Hexagonal Li2ZnTiO4 from first principles

Li2ZnTiO4 was modelled from Li2ZnVO4 (P-6m2; itself a randomly generated crystal) by replacing V by Ti.

We optimised the atoms and lattice with plane-wave PBE in VASP, keeping the symmetry. We then ran r2SCAN (VASP) on the result. For comparison we relaxed it with the machine-learned potential PET-OMat-S.

Computing times, on virtual CPUs of a shared server
Method | k-points | One run
PBE (VASP) | 13×13×5 | 4 min on 1 CPU
r2SCAN (VASP) | 13×13×5 | 22 min on 2 CPUs
PET-OMat-S | n/a | under 1 s on 1 CPU
One run is the wall time to compute the 8-atom cell from scratch, at fixed geometry with those k-points, plus any analysis of its bands, orbitals and charges, which differs between methods.

Band gap (eV): PBE gives 0.47, r2SCAN gives 0.63
Formation energy (eV/atom): PBE gives −2.196
Volume per atom (Å³): PBE gives 10.80, PET-OMat-S gives 10.80
Bulk modulus (GPa): PET-OMat-S gives 113

In PBE the gap is indirect; the valence edge is mainly O p and Zn d; the conduction edge is mainly Ti d.

At 0 K, PET-OMat-S finds no imaginary vibration in a supercell of 32 atoms.

The crystal is hexagonal, P-6m2 (No. 187), with a = 3.445 Å, c = 8.402 Å. Its sites are Li 2g (0, 0, 0.236); O 1a (0, 0, 0), 2i (2/3, 1/3, 0.280), 1b (0, 0, 1/2); Ti 1f (2/3, 1/3, 1/2); Zn 1e (2/3, 1/3, 0). Li has 5 O at 1.98 to 2.22 Å; Ti has 5 O at 1.85 to 1.99 Å; Zn has 5 O at 1.99 to 2.35 Å.